Relaxed surfaces of Sc2Ir12Si7 (P-6)

Miller indices refer to the conventional cell with roughly a = 9.7 Å, c = 3.8 Å. A slab's termination, or an adsorbate's site, needn't be the most stable one. Unless it was free, the lattice is the bulk crystal's, which may come from another functional.

A (12-31) slab (48 Ir, 8 Sc and 28 Si atoms), relaxed in RPBE with the first 42 atoms held:
84
Lattice="10.4785 0 0 -1.7018 12.3037 0 0 0 23.818" pbc="T T F"
Si 6.728 0.645 9.906
Si 7.362 5.838 10.067
Ir -0.646 7.275 10.139
Si 0.683 9.439 10.095
Ir 2.905 5.252 10.238
Si 4.196 7.432 10.201
Ir 6.525 3.127 10.408
Ir 9.145 4.451 10.512
Sc 3.537 10.374 10.477
Ir 8.953 1.661 10.565
Ir 0.456 11.905 10.627
Ir 4.545 1.054 10.729
Ir 8.912 9.982 10.815
Ir 6.447 11.3 10.836
Sc 1.415 2.606 10.886
Ir 6.436 8.417 10.883
Ir 2.03 7.766 11.093
Si 0.766 5.55 11.155
Si 4.27 3.532 11.277
Ir 5.443 5.688 11.332
Si 10.395 0.038 11.455
Si 8.143 3.251 12.363
Si 8.777 8.444 12.524
Ir 0.769 9.881 12.595
Si 2.098 12.045 12.551
Ir 4.32 7.858 12.695
Si 5.611 10.037 12.657
Sc 6.654 0.676 12.933
Ir 7.939 5.732 12.865
Ir -0.111 4.267 13.021
Ir 0.081 7.057 12.968
Ir 3.573 2.207 13.084
Ir 5.96 3.66 13.186
Ir 1.55 0.284 13.271
Ir 9.563 1.603 13.293
Sc 2.83 5.212 13.343
Ir 7.851 11.023 13.34
Ir 3.445 10.372 13.55
Si 2.181 8.156 13.612
Si 5.685 6.138 13.733
Ir 6.858 8.294 13.788
Si 1.332 2.644 13.912
Si 3.594 10.436 7.573
Si 9.525 6.814 7.701
Si 6.071 3.317 7.757
Si 2.755 4.766 7.848
Ir 5.147 0.504 8.047
Ir 1.447 2.57 8.003
Ir 7.994 4.734 7.997
Ir 7.748 1.722 8.073
Ir -0.792 9.159 8.174
Ir 1.347 10.706 8.227
Ir 5.799 11.348 8.181
Sc 2.162 7.708 8.26
Ir 4.887 8.638 8.336
Ir 5.035 5.785 8.398
Ir 7.295 7.363 8.351
Si 9.702 3.002 8.542
Sc 10.356 0.152 8.598
Ir 0.543 5.19 8.575
Si 2.85 0.836 8.693
Ir 4.063 3.072 8.872
Si 7.34 9.708 8.87
Ir 3.784 0.189 15.02
Si 9.548 5.982 14.984
Ir -1.004 8.558 14.998
Si 5.188 2.47 15.105
Si 8.772 0.4 15.225
Sc 8.176 3.297 15.177
Ir 5.761 10.416 15.204
Si -0.007 11.156 15.186
Ir 1.376 6.924 15.469
Ir 1.694 9.561 15.534
Ir 5.031 4.923 15.593
Ir 7.261 6.453 15.644
Sc 4.243 7.957 15.583
Ir 0.582 1.32 15.707
Ir 2.909 2.893 15.69
Ir 0.501 4.196 15.671
Ir 6.547 0.733 15.793
Si 3.614 10.919 15.988
Si 7.352 8.816 16.146
Ir 8.39 10.985 16.122
Si 2.774 5.222 16.244

A (12-31) slab (48 Ir, 8 Sc and 28 Si atoms), relaxed in RPBE with the first 42 atoms held:
84
Lattice="10.4785 0 0 -1.7018 12.3037 0 0 0 23.818" pbc="T T F"
Si 3.594 10.436 6.323
Si 6.071 3.317 6.507
Si 9.525 6.814 6.451
Si 2.755 4.766 6.598
Ir 7.994 4.734 6.747
Ir 5.147 0.504 6.797
Ir 7.748 1.722 6.823
Ir 1.447 2.57 6.753
Ir -0.792 9.159 6.924
Ir 5.799 11.348 6.931
Sc 2.162 7.708 7.01
Ir 1.347 10.706 6.977
Ir 5.035 5.785 7.148
Ir 7.295 7.363 7.101
Ir 4.887 8.638 7.086
Sc 10.356 0.152 7.348
Si 9.702 3.002 7.292
Ir 0.543 5.19 7.325
Si 2.85 0.836 7.443
Ir 4.063 3.072 7.622
Si 7.34 9.708 7.62
Si 6.728 0.645 8.656
Si 7.362 5.838 8.817
Si 0.683 9.439 8.845
Ir -0.646 7.275 8.889
Ir 2.905 5.252 8.988
Si 4.196 7.432 8.951
Ir 6.525 3.127 9.158
Sc 3.537 10.374 9.227
Ir 8.953 1.661 9.315
Ir 9.145 4.451 9.262
Ir 0.456 11.905 9.377
Ir 4.545 1.054 9.479
Sc 1.415 2.606 9.636
Ir 6.436 8.417 9.633
Ir 8.912 9.982 9.565
Ir 6.447 11.3 9.586
Ir 2.03 7.766 9.843
Si 0.766 5.55 9.905
Si 4.27 3.532 10.027
Ir 5.443 5.688 10.082
Si 10.395 0.038 10.205
Si 8.153 3.248 11.095
Si 8.832 8.398 11.238
Si 2.086 12.05 11.304
Ir 0.743 9.84 11.364
Si 5.598 10.071 11.411
Ir 4.316 7.834 11.467
Ir -0.054 4.242 11.728
Ir 8.009 5.677 11.73
Ir 0.126 6.982 11.743
Sc 6.695 0.698 11.834
Ir 3.629 2.2 11.854
Ir 1.533 0.236 12.006
Ir 5.984 3.665 11.964
Ir 9.576 1.601 12.057
Sc 2.794 5.209 12.096
Ir 7.825 11.053 12.09
Ir 3.424 10.375 12.298
Si 2.169 8.192 12.371
Ir 6.871 8.319 12.441
Si 5.743 6.13 12.452
Si 1.383 2.638 12.622
Ir -1 8.575 13.697
Ir 3.76 0.194 13.796
Si 9.558 5.996 13.779
Si 5.214 2.494 13.896
Sc 8.223 3.347 13.907
Ir 5.757 10.428 13.93
Si -0.008 11.131 13.939
Si 8.803 0.44 14.026
Ir 1.387 6.931 14.239
Ir 5.058 4.952 14.346
Sc 4.272 7.951 14.309
Ir 1.705 9.56 14.317
Ir 0.649 1.32 14.436
Ir 2.931 2.907 14.44
Ir 0.525 4.201 14.393
Ir 7.255 6.502 14.383
Ir 6.558 0.737 14.57
Si 3.613 10.928 14.735
Si 7.345 8.838 14.842
Ir 8.387 10.986 14.867
Si 2.801 5.234 14.993

A (12-31) slab with H added as an adsorbate (1 H, 48 Ir, 8 Sc and 28 Si atoms), relaxed in RPBE with the first 42 atoms held:
85
Lattice="10.4785 0 0 -1.7018 12.3037 0 0 0 23.818" pbc="T T F"
Si 2.774 5.222 6.324
Si 7.352 8.816 6.422
Ir 8.39 10.985 6.446
Si 3.614 10.919 6.58
Ir 6.547 0.733 6.775
Ir 0.582 1.32 6.861
Ir 2.909 2.893 6.878
Ir 0.501 4.196 6.897
Ir 7.261 6.453 6.924
Ir 5.031 4.923 6.975
Sc 4.243 7.957 6.985
Ir 1.694 9.561 7.034
Ir 1.376 6.924 7.099
Si 8.772 0.4 7.343
Sc 8.176 3.297 7.391
Ir 5.761 10.416 7.364
Si -0.007 11.156 7.382
Ir 3.784 0.189 7.548
Si 5.188 2.47 7.463
Si 9.548 5.982 7.584
Ir -1.004 8.558 7.57
Si 1.332 2.644 8.656
Si 5.685 6.138 8.835
Ir 6.858 8.294 8.78
Si 2.181 8.156 8.956
Ir 3.445 10.372 9.018
Sc 2.83 5.212 9.225
Ir 7.851 11.023 9.228
Ir 1.55 0.284 9.297
Ir 9.563 1.603 9.275
Ir 5.96 3.66 9.382
Ir 3.573 2.207 9.484
Ir -0.111 4.267 9.547
Sc 6.654 0.676 9.635
Ir 0.081 7.057 9.599
Ir 7.939 5.732 9.703
Ir 4.32 7.858 9.873
Si 5.611 10.037 9.911
Si 8.777 8.444 10.044
Ir 0.769 9.881 9.973
Si 2.098 12.045 10.017
Si 8.143 3.251 10.205
Si 10.383 0.015 11.089
Ir 5.437 5.707 11.233
Si 4.286 3.527 11.314
Si 0.759 5.549 11.423
Ir 2.025 7.805 11.49
Ir 6.343 8.489 11.718
Ir 6.437 11.306 11.711
Sc 1.36 2.599 11.823
Ir 8.846 9.967 11.8
Ir 4.485 1.065 11.856
Ir 8.971 1.664 12.005
Ir 9.152 4.449 12.012
Ir 0.419 11.929 11.962
Sc 3.571 10.34 12.088
Ir 6.559 3.149 12.215
Si 7.539 6.181 12.186
Ir 2.897 5.264 12.32
Ir -0.69 7.288 12.379
Si 4.195 7.401 12.409
Si 0.626 9.479 12.451
Si 6.692 0.645 12.631
Ir 4.031 3.083 13.699
Si 7.287 9.717 13.754
Si 2.819 0.851 13.909
Sc 10.32 0.108 13.995
Si 9.656 3.03 14.029
Ir 0.504 5.213 13.983
Ir 5.038 5.774 14.182
Ir 7.263 7.338 14.17
Sc 2.106 7.759 14.297
Ir 4.865 8.632 14.266
Ir 1.343 10.723 14.336
Ir 7.821 4.752 14.368
Ir -0.856 9.207 14.429
Ir 5.742 11.36 14.362
Ir 5.119 0.539 14.54
Ir 7.724 1.714 14.469
Ir 1.406 2.597 14.572
Si 2.724 4.795 14.707
Si 6.025 3.271 14.833
Si 9.497 6.853 14.834
Si 3.573 10.448 14.987
H -0.87 10.137 15.767

A (12-31) slab with H added as an adsorbate (1 H, 48 Ir, 8 Sc and 28 Si atoms), relaxed in RPBE with the first 42 atoms held:
85
Lattice="10.4785 0 0 -1.7018 12.3037 0 0 0 23.818" pbc="T T F"
Si 3.594 10.436 6.323
Si 6.071 3.317 6.507
Si 9.525 6.814 6.451
Si 2.755 4.766 6.598
Ir 7.994 4.734 6.747
Ir 5.147 0.504 6.797
Ir 7.748 1.722 6.823
Ir 1.447 2.57 6.753
Ir -0.792 9.159 6.924
Ir 5.799 11.348 6.931
Sc 2.162 7.708 7.01
Ir 1.347 10.706 6.977
Ir 5.035 5.785 7.148
Ir 7.295 7.363 7.101
Ir 4.887 8.638 7.086
Sc 10.356 0.152 7.348
Si 9.702 3.002 7.292
Ir 0.543 5.19 7.325
Si 2.85 0.836 7.443
Ir 4.063 3.072 7.622
Si 7.34 9.708 7.62
Si 6.728 0.645 8.656
Si 7.362 5.838 8.817
Si 0.683 9.439 8.845
Ir -0.646 7.275 8.889
Ir 2.905 5.252 8.988
Si 4.196 7.432 8.951
Ir 6.525 3.127 9.158
Sc 3.537 10.374 9.227
Ir 8.953 1.661 9.315
Ir 9.145 4.451 9.262
Ir 0.456 11.905 9.377
Ir 4.545 1.054 9.479
Sc 1.415 2.606 9.636
Ir 6.436 8.417 9.633
Ir 8.912 9.982 9.565
Ir 6.447 11.3 9.586
Ir 2.03 7.766 9.843
Si 0.766 5.55 9.905
Si 4.27 3.532 10.027
Ir 5.443 5.688 10.082
Si 10.395 0.038 10.205
Si 8.159 3.247 11.106
Si 8.728 8.245 11.093
Si 2.086 12.055 11.301
Ir 0.745 9.841 11.362
Si 5.589 10.098 11.413
Ir 4.305 7.836 11.463
Ir -0.067 4.242 11.726
Ir 7.995 5.705 11.71
Ir 0.115 6.989 11.73
Sc 6.684 0.728 11.849
Ir 3.631 2.204 11.855
Ir 1.54 0.241 12.002
Ir 5.989 3.678 11.965
Ir 9.571 1.584 12.062
Sc 2.808 5.22 12.109
Ir 7.905 10.99 12.099
Ir 3.417 10.385 12.297
Si 2.166 8.196 12.376
Ir 6.844 8.332 12.427
Si 5.743 6.141 12.475
Si 1.384 2.642 12.613
Ir -1.032 8.718 13.521
Ir 3.734 0.201 13.804
Si 9.577 6.005 13.771
Si 5.211 2.513 13.89
Sc 8.185 3.462 13.942
Ir 5.753 10.454 13.908
Si -0.03 11.085 13.902
Si 8.794 0.524 14.068
Ir 1.346 6.958 14.234
Ir 5.002 4.97 14.344
Sc 4.316 7.974 14.302
Ir 1.731 9.565 14.332
Ir 0.677 1.322 14.434
Ir 2.935 2.903 14.441
Ir 0.541 4.196 14.377
Ir 7.312 6.501 14.413
Ir 6.546 0.758 14.582
Si 3.614 10.954 14.732
Si 7.359 8.845 14.809
Ir 8.349 11.029 14.853
Si 2.753 5.251 14.992
H 7.336 5.804 15.878

A (12-31) slab (48 Ir, 8 Sc and 28 Si atoms), relaxed in RPBE with the first 42 atoms held:
84
Lattice="10.4785 0 0 -1.7018 12.3037 0 0 0 23.818" pbc="T T F"
Si 2.774 5.222 6.324
Si 7.352 8.816 6.422
Ir 8.39 10.985 6.446
Si 3.614 10.919 6.58
Ir 6.547 0.733 6.775
Ir 0.582 1.32 6.861
Ir 2.909 2.893 6.878
Ir 0.501 4.196 6.897
Ir 7.261 6.453 6.924
Ir 5.031 4.923 6.975
Sc 4.243 7.957 6.985
Ir 1.694 9.561 7.034
Ir 1.376 6.924 7.099
Si 8.772 0.4 7.343
Sc 8.176 3.297 7.391
Ir 5.761 10.416 7.364
Si -0.007 11.156 7.382
Ir 3.784 0.189 7.548
Si 5.188 2.47 7.463
Si 9.548 5.982 7.584
Ir -1.004 8.558 7.57
Si 1.332 2.644 8.656
Si 5.685 6.138 8.835
Ir 6.858 8.294 8.78
Si 2.181 8.156 8.956
Ir 3.445 10.372 9.018
Sc 2.83 5.212 9.225
Ir 7.851 11.023 9.228
Ir 1.55 0.284 9.297
Ir 9.563 1.603 9.275
Ir 5.96 3.66 9.382
Ir 3.573 2.207 9.484
Ir -0.111 4.267 9.547
Sc 6.654 0.676 9.635
Ir 0.081 7.057 9.599
Ir 7.939 5.732 9.703
Ir 4.32 7.858 9.873
Si 5.611 10.037 9.911
Si 8.777 8.444 10.044
Ir 0.769 9.881 9.973
Si 2.098 12.045 10.017
Si 8.143 3.251 10.205
Si 10.38 0.014 11.086
Ir 5.438 5.706 11.233
Si 4.288 3.521 11.317
Si 0.763 5.545 11.421
Ir 2.032 7.799 11.489
Ir 6.338 8.492 11.724
Ir 6.434 11.306 11.717
Sc 1.364 2.597 11.819
Ir 8.848 9.969 11.808
Ir 4.488 1.061 11.854
Ir 8.964 1.668 12.002
Ir 9.148 4.455 12.011
Ir 0.418 11.933 11.962
Sc 3.61 10.329 12.085
Ir 6.557 3.151 12.217
Si 7.54 6.194 12.181
Ir 2.9 5.255 12.321
Ir -0.678 7.275 12.384
Si 4.2 7.396 12.415
Si 0.641 9.485 12.425
Si 6.693 0.642 12.635
Ir 4.029 3.069 13.706
Si 7.313 9.716 13.763
Si 2.813 0.843 13.914
Sc 10.316 0.149 13.969
Si 9.649 3.03 14.031
Ir 0.506 5.203 13.982
Ir 5.037 5.758 14.181
Ir 7.254 7.338 14.175
Sc 2.109 7.759 14.294
Ir 4.856 8.635 14.274
Ir 1.304 10.713 14.341
Ir 7.826 4.755 14.377
Ir -0.803 9.163 14.391
Ir 5.756 11.35 14.377
Ir 5.119 0.507 14.529
Ir 7.714 1.715 14.469
Ir 1.399 2.592 14.569
Si 2.726 4.788 14.708
Si 6.023 3.282 14.838
Si 9.486 6.819 14.837
Si 3.549 10.44 15.004

A (12-31) slab with CO added as an adsorbate (1 C, 48 Ir, 1 O, 8 Sc and 28 Si atoms), relaxed in RPBE with the first 42 atoms held:
86
Lattice="10.4785 0 0 -1.7018 12.3037 0 0 0 23.818" pbc="T T F"
Si 3.594 10.436 6.323
Si 6.071 3.317 6.507
Si 9.525 6.814 6.451
Si 2.755 4.766 6.598
Ir 7.994 4.734 6.747
Ir 5.147 0.504 6.797
Ir 7.748 1.722 6.823
Ir 1.447 2.57 6.753
Ir -0.792 9.159 6.924
Ir 5.799 11.348 6.931
Sc 2.162 7.708 7.01
Ir 1.347 10.706 6.977
Ir 5.035 5.785 7.148
Ir 7.295 7.363 7.101
Ir 4.887 8.638 7.086
Sc 10.356 0.152 7.348
Si 9.702 3.002 7.292
Ir 0.543 5.19 7.325
Si 2.85 0.836 7.443
Ir 4.063 3.072 7.622
Si 7.34 9.708 7.62
Si 6.728 0.645 8.656
Si 7.362 5.838 8.817
Si 0.683 9.439 8.845
Ir -0.646 7.275 8.889
Ir 2.905 5.252 8.988
Si 4.196 7.432 8.951
Ir 6.525 3.127 9.158
Sc 3.537 10.374 9.227
Ir 8.953 1.661 9.315
Ir 9.145 4.451 9.262
Ir 0.456 11.905 9.377
Ir 4.545 1.054 9.479
Sc 1.415 2.606 9.636
Ir 6.436 8.417 9.633
Ir 8.912 9.982 9.565
Ir 6.447 11.3 9.586
Ir 2.03 7.766 9.843
Si 0.766 5.55 9.905
Si 4.27 3.532 10.027
Ir 5.443 5.688 10.082
Si 10.395 0.038 10.205
Si 8.154 3.249 11.099
Si 8.687 8.221 11.074
Ir 0.753 9.847 11.348
Si 2.085 12.054 11.3
Si 5.6 10.081 11.414
Ir 4.3 7.839 11.462
Ir -0.065 4.243 11.724
Ir 0.101 7 11.72
Sc 6.671 0.725 11.833
Ir 7.994 5.688 11.788
Ir 3.629 2.205 11.852
Ir 1.537 0.244 12.002
Ir 5.988 3.674 11.968
Ir 9.567 1.585 12.054
Sc 2.796 5.221 12.11
Ir 7.907 10.987 12.103
Ir 3.423 10.386 12.295
Si 2.157 8.202 12.371
Si 5.72 6.129 12.475
Ir 6.833 8.293 12.47
Si 1.386 2.644 12.605
Ir -1.021 8.766 13.486
Si 9.59 5.985 13.745
Ir 3.745 0.202 13.796
Si 5.208 2.515 13.888
Sc 8.206 3.39 13.913
Ir 5.751 10.475 13.898
Si -0.015 11.095 13.902
Si 8.782 0.513 14.049
Ir 1.326 6.974 14.23
Ir 4.949 4.983 14.335
Sc 4.287 7.95 14.297
Ir 1.739 9.568 14.337
Ir 0.66 1.354 14.433
Ir 2.934 2.912 14.436
Ir 0.538 4.192 14.386
Ir 7.342 6.542 14.55
Ir 6.543 0.767 14.585
Si 3.616 10.957 14.737
Si 7.381 8.925 14.776
Ir 8.372 11.071 14.865
Si 2.72 5.265 15.01
C 7.424 5.919 16.304
O 7.463 5.569 17.416

A (12-31) slab with CO added as an adsorbate (1 C, 48 Ir, 1 O, 8 Sc and 28 Si atoms), relaxed in RPBE with the first 42 atoms held:
86
Lattice="10.4785 0 0 -1.7018 12.3037 0 0 0 23.818" pbc="T T F"
Si 2.774 5.222 6.324
Si 7.352 8.816 6.422
Ir 8.39 10.985 6.446
Si 3.614 10.919 6.58
Ir 6.547 0.733 6.775
Ir 0.582 1.32 6.861
Ir 2.909 2.893 6.878
Ir 0.501 4.196 6.897
Ir 7.261 6.453 6.924
Ir 5.031 4.923 6.975
Sc 4.243 7.957 6.985
Ir 1.694 9.561 7.034
Ir 1.376 6.924 7.099
Si 8.772 0.4 7.343
Sc 8.176 3.297 7.391
Ir 5.761 10.416 7.364
Si -0.007 11.156 7.382
Ir 3.784 0.189 7.548
Si 5.188 2.47 7.463
Si 9.548 5.982 7.584
Ir -1.004 8.558 7.57
Si 1.332 2.644 8.656
Si 5.685 6.138 8.835
Ir 6.858 8.294 8.78
Si 2.181 8.156 8.956
Ir 3.445 10.372 9.018
Sc 2.83 5.212 9.225
Ir 7.851 11.023 9.228
Ir 1.55 0.284 9.297
Ir 9.563 1.603 9.275
Ir 5.96 3.66 9.382
Ir 3.573 2.207 9.484
Ir -0.111 4.267 9.547
Sc 6.654 0.676 9.635
Ir 0.081 7.057 9.599
Ir 7.939 5.732 9.703
Ir 4.32 7.858 9.873
Si 5.611 10.037 9.911
Si 8.777 8.444 10.044
Ir 0.769 9.881 9.973
Si 2.098 12.045 10.017
Si 8.143 3.251 10.205
Si 10.38 0.004 11.085
Ir 5.445 5.705 11.233
Si 4.292 3.521 11.314
Si 0.764 5.542 11.421
Ir 2.031 7.792 11.485
Ir 6.351 8.478 11.71
Ir 6.443 11.298 11.713
Sc 1.364 2.589 11.814
Ir 8.858 9.952 11.837
Ir 4.487 1.058 11.852
Ir 8.969 1.663 12
Ir 9.146 4.458 12.014
Ir 0.41 11.927 11.957
Si 7.567 6.222 12.145
Sc 3.58 10.335 12.102
Ir 6.563 3.149 12.218
Ir 2.906 5.25 12.319
Ir -0.638 7.303 12.441
Si 4.198 7.392 12.403
Si 0.643 9.48 12.444
Si 6.694 0.636 12.628
Ir 4.029 3.063 13.699
Si 7.269 9.698 13.735
Si 2.813 0.833 13.902
Sc 10.314 0.138 13.964
Si 9.653 3.019 14.024
Ir 0.536 5.179 13.979
Ir 5.048 5.748 14.174
Ir 7.255 7.309 14.161
Sc 2.117 7.761 14.297
Ir 4.874 8.607 14.265
Ir 1.392 10.701 14.304
Ir 7.808 4.721 14.372
Ir 5.741 11.342 14.365
Ir 5.111 0.503 14.527
Ir 7.721 1.695 14.466
Ir 1.402 2.576 14.57
Ir -0.887 9.124 14.562
Si 2.747 4.783 14.713
Si 6.014 3.237 14.844
Si 9.457 6.725 14.818
Si 3.588 10.411 15.021
C -0.898 9.82 16.287
O -0.905 10.208 17.388

A (12-31) slab (48 Ir, 8 Sc and 28 Si atoms), relaxed in RPBE with the first 42 atoms held:
84
Lattice="10.4785 0 0 -1.7018 12.3037 0 0 0 23.818" pbc="T T F"
Si 3.594 10.436 6.323
Si 6.071 3.317 6.507
Si 9.525 6.814 6.451
Si 2.755 4.766 6.598
Ir 7.994 4.734 6.747
Ir 5.147 0.504 6.797
Ir 7.748 1.722 6.823
Ir 1.447 2.57 6.753
Ir -0.792 9.159 6.924
Ir 5.799 11.348 6.931
Sc 2.162 7.708 7.01
Ir 1.347 10.706 6.977
Ir 5.035 5.785 7.148
Ir 7.295 7.363 7.101
Ir 4.887 8.638 7.086
Sc 10.356 0.152 7.348
Si 9.702 3.002 7.292
Ir 0.543 5.19 7.325
Si 2.85 0.836 7.443
Ir 4.063 3.072 7.622
Si 7.34 9.708 7.62
Si 6.728 0.645 8.656
Si 7.362 5.838 8.817
Si 0.683 9.439 8.845
Ir -0.646 7.275 8.889
Ir 2.905 5.252 8.988
Si 4.196 7.432 8.951
Ir 6.525 3.127 9.158
Sc 3.537 10.374 9.227
Ir 8.953 1.661 9.315
Ir 9.145 4.451 9.262
Ir 0.456 11.905 9.377
Ir 4.545 1.054 9.479
Sc 1.415 2.606 9.636
Ir 6.436 8.417 9.633
Ir 8.912 9.982 9.565
Ir 6.447 11.3 9.586
Ir 2.03 7.766 9.843
Si 0.766 5.55 9.905
Si 4.27 3.532 10.027
Ir 5.443 5.688 10.082
Si 10.395 0.038 10.205
Si 8.155 3.246 11.097
Si 8.769 8.301 11.15
Si 2.085 12.055 11.305
Ir 0.749 9.843 11.357
Si 5.598 10.084 11.415
Ir 4.307 7.837 11.465
Ir -0.059 4.24 11.728
Ir 8.003 5.684 11.734
Ir 0.119 6.983 11.738
Sc 6.688 0.716 11.836
Ir 3.631 2.204 11.856
Ir 1.536 0.243 12.004
Ir 5.987 3.668 11.964
Ir 9.574 1.59 12.06
Sc 2.787 5.217 12.094
Ir 7.88 11.014 12.096
Ir 3.422 10.382 12.298
Si 2.163 8.197 12.373
Ir 6.853 8.321 12.437
Si 5.734 6.132 12.453
Si 1.385 2.644 12.619
Ir -1.02 8.651 13.604
Ir 3.743 0.199 13.801
Si 9.562 6.014 13.781
Si 5.212 2.509 13.896
Sc 8.22 3.377 13.908
Ir 5.758 10.451 13.918
Si -0.017 11.098 13.907
Si 8.797 0.484 14.048
Ir 1.374 6.943 14.239
Sc 4.288 7.971 14.302
Ir 1.721 9.562 14.328
Ir 0.664 1.334 14.436
Ir 2.931 2.922 14.439
Ir 0.521 4.209 14.393
Ir 5.055 4.969 14.35
Ir 7.266 6.526 14.384
Ir 6.549 0.753 14.576
Si 3.613 10.947 14.734
Si 7.357 8.865 14.825
Ir 8.378 11.024 14.866
Si 2.795 5.251 14.992

A (12-31) slab (60 Ir, 10 Sc and 35 Si atoms), relaxed in r2SCAN with the first 32 atoms held:
105
Lattice="10.3679 0 0 -1.6909 12.1694 0 0 0 26.1516" pbc="T T F"
Si 0.755 5.488 11.112
Ir 2 7.68 11.054
Si 4.222 3.488 11.238
Ir 5.385 5.621 11.29
Si 10.28 0.036 11.412
Si 8.057 3.209 12.31
Si 8.677 8.348 12.469
Ir 0.756 9.77 12.535
Si 2.066 11.913 12.493
Ir 4.271 7.766 12.639
Si 5.541 9.922 12.604
Ir 7.852 5.661 12.81
Sc 6.581 0.664 12.874
Ir 0.073 6.978 12.906
Ir 3.529 2.178 13.025
Ir -0.114 4.218 12.958
Ir 5.894 3.616 13.122
Ir 1.528 0.275 13.211
Ir 9.46 1.578 13.231
Sc 2.794 5.15 13.279
Ir 7.754 10.9 13.277
Si 2.153 8.063 13.542
Ir 3.397 10.255 13.484
Si 5.62 6.063 13.668
Ir 6.782 8.196 13.719
Si 1.31 2.611 13.842
Si 9.454 5.784 14.739
Si 5.154 2.318 14.923
Si -0.294 10.923 14.899
Ir 3.844 0.176 14.965
Si 8.629 0.328 15.034
Ir 5.668 10.341 15.068
Si 3.524 10.317 7.573
Si 5.956 3.255 7.724
Si 9.389 6.741 7.723
Si 2.704 4.72 7.865
Ir 5.075 0.498 8.032
Ir 1.393 2.561 7.985
Ir 7.628 1.706 8.086
Ir 7.742 4.703 8.183
Ir -0.796 9.06 8.173
Ir 1.307 10.588 8.23
Ir 5.701 11.23 8.181
Sc 2.124 7.663 8.256
Ir 4.818 8.54 8.318
Ir 4.987 5.706 8.398
Ir 7.194 7.261 8.404
Si 9.552 2.998 8.508
Sc 10.201 0.16 8.56
Si 2.794 0.834 8.64
Ir 0.504 5.143 8.573
Si 7.241 9.615 8.807
Ir 3.995 3.03 8.859
Si 6.637 0.632 9.903
Ir -0.669 7.203 10.138
Si 0.645 9.368 10.106
Ir 2.868 5.192 10.216
Si 4.152 7.314 10.158
Ir 6.489 3.119 10.333
Si 7.465 6.132 10.373
Ir 8.872 1.657 10.517
Ir 9.051 4.413 10.511
Sc 3.563 10.217 10.467
Ir 0.417 11.8 10.565
Ir 4.464 1.04 10.681
Sc 1.366 2.566 10.688
Ir 8.771 9.868 10.743
Ir 6.281 8.396 10.815
Ir 6.368 11.178 10.811
Ir -1.063 8.183 15.34
Ir 1.481 9.513 15.34
Ir 1.334 6.778 15.35
Sc 8.022 3.247 15.474
Ir 4.97 4.747 15.468
Ir 2.912 2.806 15.631
Ir 7.303 6.2 15.588
Ir 0.453 1.319 15.717
Ir 0.5 4.149 15.683
Sc 4.154 7.724 15.693
Ir 6.479 0.665 15.921
Si 3.534 10.68 15.947
Si 7.06 8.633 16.07
Ir 8.173 10.783 16.1
Si 2.745 5.181 16.238
Ir 0.388 11.032 17.331
Ir 5.129 2.76 17.386
Si 0.481 8.497 17.361
Ir 8.776 0.7 17.547
Si 6.545 5.026 17.49
Sc 9.517 5.875 17.519
Si 3.066 1.444 17.559
Si -0.271 2.991 17.626
Ir 2.761 9.431 17.799
Ir 6.386 7.465 17.937
Sc 5.582 10.419 17.9
Ir 3.051 12.032 17.878
Ir 2.018 3.866 18.035
Ir 4.282 5.44 18.024
Ir 1.912 6.728 17.983
Ir 8.571 8.972 17.985
Ir 7.878 3.29 18.166
Si 6.649 1.195 18.323
Ir 1.007 1.256 18.467
Si 8.65 11.29 18.457
Si 4.148 7.745 18.564

A (10-10) slab (24 Ir, 4 Sc and 14 Si atoms), relaxed in r2SCAN with the first 20 atoms held:
42
Lattice="3.8061 0 0 0 9.6441 0 0 0 31.033" pbc="T T F"
Ir 1.903 3.282 12.088
Si 1.903 5.667 12.386
Ir 0 7.301 12.651
Sc 1.903 0 13.018
Si 0 2.286 13.373
Ir 0 4.681 13.531
Ir 1.903 6.565 14.638
Si 0 8.194 14.82
Ir 1.903 2.943 14.874
Ir 0 0.854 15.231
Si 0 4.822 15.802
Ir 1.903 8.808 16.325
Si 1.903 1.441 16.778
Ir 0 6.859 16.816
Ir 0 2.926 17.06
Ir 1.903 4.958 17.894
Si 1.903 7.358 18.242
Sc 0 0 18.586
Ir 1.903 2.376 18.993
Si 0 3.987 19.213
Si 0 0.083 7.779
Ir 1.903 4.048 8.126
Si 1.903 6.339 8.365
Ir 0 2.26 8.485
Ir 0 7.657 8.709
Ir 1.903 0.185 9.405
Si 1.903 2.532 9.924
Sc 0 4.889 10.225
Ir 1.903 7.227 10.658
Si 0 8.795 10.83
Ir 0 1.474 11.151
Ir 0 6.335 19.501
Ir 1.903 8.151 20.43
Si 1.903 0.852 20.799
Ir 0 2.459 20.976
Sc 1.903 4.816 21.395
Si 0 7.128 21.666
Ir 0 9.513 21.965
Ir 1.903 1.979 22.915
Ir 1.903 7.258 23.006
Si 0 3.299 23.213
Ir 0 5.564 23.527
